Relaxed crystal structures

V2Mo2O11 (R-3m), relaxed in r2SCAN:
{"group": "R-3m", "cell": {"a": 5.403, "c": 24.976}, "sites": [["V", "6c", 0, 0, 0.131], ["Mo", "6c", 0, 0, 0.389], ["O", "6c", 0, 0, 0.3205], ["O", "9d", 0.5, 0, 0.5], ["O", "18h", 0.1562, 0.8438, 0.0812]]}

VMoO3 (R3c), relaxed in r2SCAN:
{"group": "R3c", "cell": {"a": 4.98, "c": 14.781}, "sites": [["V", "6a", 0, 0, 0], ["Mo", "6a", 0, 0, 0.1808], ["O", "18b", 0.0046, 0.3247, 0.0904]]}

VMoO2 (R-3m), relaxed in r2SCAN:
{"group": "R-3m", "cell": {"a": 2.845, "c": 19.226}, "sites": [["V", "3a", 0, 0, 0], ["Mo", "3b", 0, 0, 0.5], ["O", "6c", 0, 0, 0.3931]]}

V2Mo2O11 (Cm), relaxed in r2SCAN:
{"group": "Cm", "cell": {"a": 10.987, "b": 7.419, "c": 5.474, "beta": 104.1}, "sites": [["Mo", "4b", 0, 0.2513, 0], ["V", "4b", 0.2269, 0.2292, 0.5462], ["O", "2a", 0.2489, 0, 0.5043], ["O", "2a", 0.0417, 0, 0.0244], ["O", "2a", 0.491, 0, 0.9062], ["O", "4b", 0.1331, 0.251, 0.7318], ["O", "4b", 0.1537, 0.3099, 0.2493], ["O", "4b", 0.3742, 0.3108, 0.695], ["O", "4b", 0.9042, 0.2593, 0.1944]]}
